Relaxed structures: I41/a BaMoO4(001) on R-3m NaYS2(10-14)

2 cells of BaMoO4(001) on 2 of NaYS2(10-14), with [1-10] along [1-210]; the film is strained by +1.1% and +0.2% in the plane and −1.3% along its normal. The learned potential PET-MAD placed the film on the substrate, for up to three pairs of terminations. DFT then relaxed up to 6 Å on each side of the interface, with the rest of the substrate held and the rest of the film rigid, and the same atoms of each slab alone.

The interface (12 Ba, 12 Mo, 14 Na, 48 O, 28 S and 14 Y atoms), relaxed in r2SCAN+rVV10:
128
Lattice="7.9174 0 0 0 7.9919 0 0 0 50.4" pbc="T T F"
S 1.982 6.346 6.88
S 5.941 6.346 6.88
Na 0.003 4.247 7.001
Na 3.962 4.247 7.001
S 1.98 2.053 7.078
S 5.938 2.053 7.078
Y 0.002 0.126 7.164
Y 3.96 0.126 7.164
S 0 0.292 9.804
S 3.959 0.292 9.804
Y 1.979 2.21 9.809
Y 5.938 2.21 9.809
Na 1.978 6.169 9.798
Na 5.936 6.169 9.798
S 3.958 4.085 9.899
S 7.916 4.085 9.899
Na 0 0.148 12.641
Na 3.959 0.148 12.641
S 1.979 2.248 12.57
S 5.938 2.248 12.57
Y 0 4.144 12.641
Y 3.959 4.144 12.641
S 1.979 6.041 12.711
S 5.938 6.041 12.711
S 0 4.208 15.382
S 3.959 4.208 15.382
S 0 0.01 15.524
S 3.959 0.01 15.524
Na 1.979 2.109 15.453
Na 5.938 2.109 15.453
Y 1.979 6.105 15.453
Y 5.938 6.105 15.453
S 1.979 6.169 18.194
S 5.938 6.169 18.194
Y 0 0.074 18.265
Y 3.959 0.074 18.265
S 1.979 1.971 18.336
S 5.938 1.971 18.336
Na 0 4.07 18.265
Na 3.959 4.07 18.265
S 3.967 0.123 21
S 7.91 0.161 21.009
Y 2.003 2.022 21.092
Y 5.914 2.04 21.09
S 0.009 3.886 21.129
S 3.95 3.968 21.105
Na 1.932 6.045 21.114
Na 5.986 6.029 21.111
Na 7.878 0.058 23.83
Y 0.021 3.944 23.831
Y 3.944 4.191 23.812
Na 3.995 7.866 23.825
S 2.103 2.105 23.854
S 5.816 2.156 23.855
S 1.856 5.919 24.037
S 6.064 5.846 24.053
O 7.619 0.611 26.125
O 0.166 3.495 26.097
O 3.806 4.425 26.111
O 4.184 7.391 26.147
Ba 3.957 1.91 26.973
Ba 7.893 6.062 26.962
Mo 7.887 2.028 27.108
Mo 3.959 5.931 27.084
O 1.446 1.694 28.037
O 2.498 6.22 28.047
O 6.432 2.299 28.085
O 5.401 5.694 28.086
O 4.485 0.367 29.14
O 3.396 3.584 29.126
O 0.537 4.347 29.113
O 7.356 7.614 29.129
Mo 1.967 3.979 30.105
Ba 5.921 3.988 30.138
Ba 1.966 7.971 30.13
Mo 5.921 7.979 30.114
O 6.292 1.401 31.11
O 1.599 2.567 31.115
O 2.333 5.397 31.11
O 5.558 6.563 31.115
O 3.578 0.569 32.221
O 4.312 3.401 32.226
O 7.536 4.564 32.221
O 0.353 7.397 32.226
Mo 3.94 1.984 33.225
Ba 7.898 1.985 33.224
Ba 3.94 5.981 33.224
Mo 7.899 5.981 33.225
O 5.35 1.616 34.233
O 2.528 2.351 34.232
O 1.392 5.612 34.233
O 6.487 6.347 34.232
O 0.549 0.356 35.336
O 7.331 3.615 35.333
O 4.508 4.352 35.336
O 3.372 7.611 35.333
Ba 1.961 3.983 36.344
Mo 5.92 3.982 36.342
Mo 1.962 7.978 36.342
Ba 5.92 7.979 36.344
O 2.333 1.401 37.342
O 5.558 2.567 37.347
O 6.292 5.397 37.342
O 1.599 6.563 37.347
O 7.536 0.569 38.453
O 0.353 3.401 38.458
O 3.578 4.564 38.453
O 4.312 7.397 38.458
Ba 3.939 1.987 39.453
Mo 7.9 1.984 39.456
Mo 3.942 5.98 39.456
Ba 7.898 5.983 39.453
O 1.409 1.598 40.442
O 6.473 2.368 40.441
O 5.368 5.594 40.442
O 2.514 6.364 40.441
O 4.431 0.342 41.56
O 3.452 3.628 41.571
O 0.472 4.338 41.56
O 7.411 7.624 41.571
Mo 1.958 3.981 42.501
Mo 5.917 7.977 42.501
Ba 5.92 3.984 42.571
Ba 1.961 7.98 42.571
O 6.215 1.4 43.493
O 1.653 2.566 43.492
O 2.256 5.396 43.493
O 5.611 6.562 43.492

The strained slab of I41/a BaMoO4(001) alone (12 Ba, 12 Mo and 48 O atoms), relaxed in r2SCAN+rVV10:
72
Lattice="7.9174 0 0 0 7.9919 0 0 0 30.72" pbc="T T F"
O 7.594 0.573 6.671
O 0.275 3.386 6.671
O 3.64 4.564 6.672
O 4.237 7.377 6.67
Ba 3.945 1.975 7.58
Ba 7.901 5.975 7.58
Mo 7.899 1.978 7.672
Mo 3.941 5.971 7.673
O 1.479 1.625 8.6
O 6.408 2.326 8.613
O 5.437 5.622 8.604
O 2.449 6.322 8.609
O 4.495 0.357 9.698
O 3.392 3.596 9.697
O 0.537 4.353 9.698
O 7.351 7.592 9.697
Mo 1.966 3.977 10.687
Ba 5.923 3.978 10.701
Ba 1.964 7.974 10.7
Mo 5.924 7.973 10.687
O 6.294 1.397 11.687
O 1.601 2.563 11.691
O 2.335 5.393 11.687
O 5.56 6.559 11.691
O 3.58 0.564 12.798
O 4.314 3.397 12.803
O 7.538 4.56 12.798
O 0.355 7.393 12.803
Mo 3.942 1.98 13.802
Ba 7.9 1.981 13.801
Ba 3.942 5.977 13.801
Mo 7.901 5.976 13.802
O 5.352 1.612 14.809
O 2.53 2.347 14.809
O 1.394 5.608 14.809
O 6.489 6.343 14.809
O 0.551 0.352 15.913
O 7.333 3.611 15.909
O 4.51 4.348 15.913
O 3.374 7.607 15.909
Ba 1.963 3.979 16.92
Mo 5.922 3.978 16.918
Mo 1.964 7.974 16.918
Ba 5.922 7.975 16.92
O 2.335 1.397 17.919
O 5.56 2.563 17.924
O 6.294 5.393 17.919
O 1.601 6.559 17.924
O 7.538 0.564 19.03
O 0.355 3.397 19.035
O 3.58 4.56 19.03
O 4.314 7.393 19.035
Ba 3.941 1.983 20.03
Mo 7.902 1.98 20.032
Mo 3.944 5.976 20.032
Ba 7.9 5.979 20.03
O 1.411 1.594 21.018
O 6.475 2.364 21.017
O 5.37 5.59 21.018
O 2.516 6.36 21.017
O 4.433 0.337 22.137
O 3.454 3.623 22.148
O 0.474 4.333 22.137
O 7.413 7.62 22.148
Mo 1.96 3.977 23.078
Ba 5.921 3.98 23.148
Ba 1.963 7.976 23.148
Mo 5.919 7.973 23.078
O 6.216 1.396 24.07
O 1.655 2.562 24.068
O 2.258 5.392 24.07
O 5.613 6.558 24.068
